Relaxed surfaces of Cd3TeSe2 (Fdd2)

Miller indices refer to the conventional cell with roughly a = 9.0 Å, b = 26.9 Å, c = 12.7 Å. A slab's termination, or an adsorbate's site, needn't be the most stable one. Unless it was free, the lattice is the bulk crystal's, which may come from another functional.

A (010) slab with O added as an adsorbate (12 Cd, 1 O, 8 Se and 4 Te atoms), relaxed in r2SCAN+rVV10 with the first 16 atoms held:
25
Lattice="7.6363 0 0 -2.5419 7.2008 0 0 0 25.4971" pbc="T T F"
Te 3.814 2.69 5.716
Se -1.211 6.279 5.811
Cd 3.554 0.101 6.649
Cd 6.169 3.83 6.583
Cd -2.483 7.161 7.924
Cd 2.656 3.524 8.12
Se 0.141 2.605 8.216
Se 2.693 6.201 8.302
Se 3.933 2.607 10.314
Te -1.155 6.23 10.28
Cd -1.179 3.421 10.38
Cd 1.503 7.149 10.509
Cd 2.774 3.548 12.488
Cd -2.45 7.022 12.617
Te 0.116 2.63 12.717
Se 2.662 6.208 12.683
Se 4.126 2.394 14.472
Se -1.12 6.372 14.838
Cd 1.497 6.956 14.947
Cd 6.297 3.76 15.113
Cd 2.409 3.194 16.179
Cd -0.122 0.612 16.38
O 3.736 4.698 16.889
Se 0.117 3.034 17.201
Te 2.855 6.358 17.345

A (010) slab with O added as an adsorbate (12 Cd, 1 O, 8 Se and 4 Te atoms), relaxed in r2SCAN+rVV10 with the first 16 atoms held:
25
Lattice="7.6363 0 0 -2.5419 7.2008 0 0 0 25.4971" pbc="T T F"
Te 3.814 2.69 5.716
Se -1.211 6.279 5.811
Cd 3.554 0.101 6.649
Cd 6.169 3.83 6.583
Cd -2.483 7.161 7.924
Cd 2.656 3.524 8.12
Se 0.141 2.605 8.216
Se 2.693 6.201 8.302
Se 3.933 2.607 10.314
Te -1.155 6.23 10.28
Cd -1.179 3.421 10.38
Cd 1.503 7.149 10.509
Cd 2.774 3.548 12.488
Cd -2.45 7.022 12.617
Te 0.116 2.63 12.717
Se 2.662 6.208 12.683
Se 3.95 2.575 14.659
Se -1.107 6.242 14.749
Cd 1.42 7.107 14.875
Cd -1.271 3.616 14.963
Cd 2.474 3.63 16.516
Cd 7.567 0.067 16.598
O -0.857 3.316 17.027
Te 2.542 6.287 17.288
Se 0.494 2.376 17.702

A (010) slab with O added as an adsorbate (12 Cd, 1 O, 8 Se and 4 Te atoms), relaxed in r2SCAN+rVV10 with the first 16 atoms held:
25
Lattice="7.6363 0 0 -2.5419 7.2008 0 0 0 25.4971" pbc="T T F"
Te 3.814 2.69 5.716
Se -1.211 6.279 5.811
Cd 3.554 0.101 6.649
Cd 6.169 3.83 6.583
Cd -2.483 7.161 7.924
Cd 2.656 3.524 8.12
Se 0.141 2.605 8.216
Se 2.693 6.201 8.302
Se 3.933 2.607 10.314
Te -1.155 6.23 10.28
Cd -1.179 3.421 10.38
Cd 1.503 7.149 10.509
Cd 2.774 3.548 12.488
Cd -2.45 7.022 12.617
Te 0.116 2.63 12.717
Se 2.662 6.208 12.683
O 3.748 2.344 14.107
Cd 4.12 0.3 14.766
Se -0.905 6.512 14.775
Se 4.396 3.786 15.007
Cd -0.594 3.874 15.175
Cd 0.208 0.706 16.413
Cd 2.61 4.494 16.736
Te 5.297 0.007 17.272
Se 0.556 3.104 17.371

A (010) slab with O added as an adsorbate (12 Cd, 1 O, 8 Se and 4 Te atoms), relaxed in r2SCAN+rVV10 with the first 16 atoms held:
25
Lattice="7.6363 0 0 -2.5419 7.2008 0 0 0 25.4971" pbc="T T F"
Te 3.814 2.69 5.716
Se -1.211 6.279 5.811
Cd 3.554 0.101 6.649
Cd 6.169 3.83 6.583
Cd -2.483 7.161 7.924
Cd 2.656 3.524 8.12
Se 0.141 2.605 8.216
Se 2.693 6.201 8.302
Se 3.933 2.607 10.314
Te -1.155 6.23 10.28
Cd -1.179 3.421 10.38
Cd 1.503 7.149 10.509
Cd 2.774 3.548 12.488
Cd -2.45 7.022 12.617
Te 0.116 2.63 12.717
Se 2.662 6.208 12.683
Se 4.161 2.503 14.494
Se -1.097 6.301 14.806
Cd 1.46 7.053 14.924
Cd -1.135 3.663 15.129
O 2.965 2.366 15.813
Cd -0.033 0.434 16.464
Cd 2.048 3.959 16.837
Se -0.213 2.826 17.412
Te 2.633 6.539 17.379

A (010) slab with S added as an adsorbate (12 Cd, 1 S, 8 Se and 4 Te atoms), relaxed in r2SCAN+rVV10 with the first 16 atoms held:
25
Lattice="7.6363 0 0 -2.5419 7.2008 0 0 0 25.4971" pbc="T T F"
Te 3.814 2.69 5.716
Se -1.211 6.279 5.811
Cd 3.554 0.101 6.649
Cd 6.169 3.83 6.583
Cd -2.483 7.161 7.924
Cd 2.656 3.524 8.12
Se 0.141 2.605 8.216
Se 2.693 6.201 8.302
Se 3.933 2.607 10.314
Te -1.155 6.23 10.28
Cd -1.179 3.421 10.38
Cd 1.503 7.149 10.509
Cd 2.774 3.548 12.488
Cd -2.45 7.022 12.617
Te 0.116 2.63 12.717
Se 2.662 6.208 12.683
Se 4.009 2.61 14.65
Se -1.196 6.21 14.811
Cd 1.294 7.114 14.762
Cd -1.156 3.544 15.115
Cd 7.528 0.304 16.557
Cd 2.557 3.469 16.626
S 4.94 0.107 17.022
Se 0.157 2.788 17.244
Te 3.61 5.502 18.209

A (010) slab with S added as an adsorbate (12 Cd, 1 S, 8 Se and 4 Te atoms), relaxed in r2SCAN+rVV10 with the first 16 atoms held:
25
Lattice="7.6363 0 0 -2.5419 7.2008 0 0 0 25.4971" pbc="T T F"
Te 3.814 2.69 5.716
Se -1.211 6.279 5.811
Cd 3.554 0.101 6.649
Cd 6.169 3.83 6.583
Cd -2.483 7.161 7.924
Cd 2.656 3.524 8.12
Se 0.141 2.605 8.216
Se 2.693 6.201 8.302
Se 3.933 2.607 10.314
Te -1.155 6.23 10.28
Cd -1.179 3.421 10.38
Cd 1.503 7.149 10.509
Cd 2.774 3.548 12.488
Cd -2.45 7.022 12.617
Te 0.116 2.63 12.717
Se 2.662 6.208 12.683
Se 4.002 2.682 14.707
Cd 1.291 7.198 14.689
Se -1.249 6.308 14.886
Cd -1.106 3.634 15.086
Cd 7.244 0.346 16.548
Cd 2.541 2.27 16.861
Te 2.323 6.288 17.153
Se 0.049 2.773 17.27
S 3.706 0.76 18.443

A (010) slab with S added as an adsorbate (12 Cd, 1 S, 8 Se and 4 Te atoms), relaxed in r2SCAN+rVV10 with the first 16 atoms held:
25
Lattice="7.6363 0 0 -2.5419 7.2008 0 0 0 25.4971" pbc="T T F"
Te 3.814 2.69 5.716
Se -1.211 6.279 5.811
Cd 3.554 0.101 6.649
Cd 6.169 3.83 6.583
Cd -2.483 7.161 7.924
Cd 2.656 3.524 8.12
Se 0.141 2.605 8.216
Se 2.693 6.201 8.302
Se 3.933 2.607 10.314
Te -1.155 6.23 10.28
Cd -1.179 3.421 10.38
Cd 1.503 7.149 10.509
Cd 2.774 3.548 12.488
Cd -2.45 7.022 12.617
Te 0.116 2.63 12.717
Se 2.662 6.208 12.683
Se 3.953 2.551 14.645
Se -1.094 6.203 14.723
Cd 1.43 7.082 14.901
Cd -1.213 3.538 15.016
Cd 2.569 3.573 16.595
Cd 5.102 7.164 16.655
Te 2.591 6.239 17.32
Se -0.782 3.262 17.558
S 1.045 1.958 17.798

A (010) slab with S added as an adsorbate (12 Cd, 1 S, 8 Se and 4 Te atoms), relaxed in r2SCAN+rVV10 with the first 16 atoms held:
25
Lattice="7.6363 0 0 -2.5419 7.2008 0 0 0 25.4971" pbc="T T F"
Te 3.814 2.69 5.716
Se -1.211 6.279 5.811
Cd 3.554 0.101 6.649
Cd 6.169 3.83 6.583
Cd -2.483 7.161 7.924
Cd 2.656 3.524 8.12
Se 0.141 2.605 8.216
Se 2.693 6.201 8.302
Se 3.933 2.607 10.314
Te -1.155 6.23 10.28
Cd -1.179 3.421 10.38
Cd 1.503 7.149 10.509
Cd 2.774 3.548 12.488
Cd -2.45 7.022 12.617
Te 0.116 2.63 12.717
Se 2.662 6.208 12.683
Se 3.963 2.558 14.64
Se -1.095 6.203 14.722
Cd 1.425 7.089 14.889
Cd -1.203 3.54 15.024
Cd 2.596 3.598 16.582
Cd 5.101 7.141 16.659
Te 2.576 6.258 17.304
S -0.855 3.303 17.466
Se 0.947 2.045 17.932

A (010) slab (12 Cd, 8 Se and 4 Te atoms), relaxed in r2SCAN+rVV10 with the first 16 atoms held:
24
Lattice="7.6363 0 0 -2.5419 7.2008 0 0 0 25.4971" pbc="T T F"
Te 3.814 2.69 5.716
Se -1.211 6.279 5.811
Cd 3.554 0.101 6.649
Cd 6.169 3.83 6.583
Cd -2.483 7.161 7.924
Cd 2.656 3.524 8.12
Se 0.141 2.605 8.216
Se 2.693 6.201 8.302
Se 3.933 2.607 10.314
Te -1.155 6.23 10.28
Cd -1.179 3.421 10.38
Cd 1.503 7.149 10.509
Cd 2.774 3.548 12.488
Cd -2.45 7.022 12.617
Te 0.116 2.63 12.717
Se 2.662 6.208 12.683
Se 3.962 2.602 14.697
Se -1.133 6.208 14.783
Cd 1.383 7.126 14.875
Cd -1.214 3.563 15.07
Cd 7.438 0.234 16.414
Cd 2.28 3.7 16.352
Se 0.054 2.683 17.187
Te 2.542 6.292 17.28
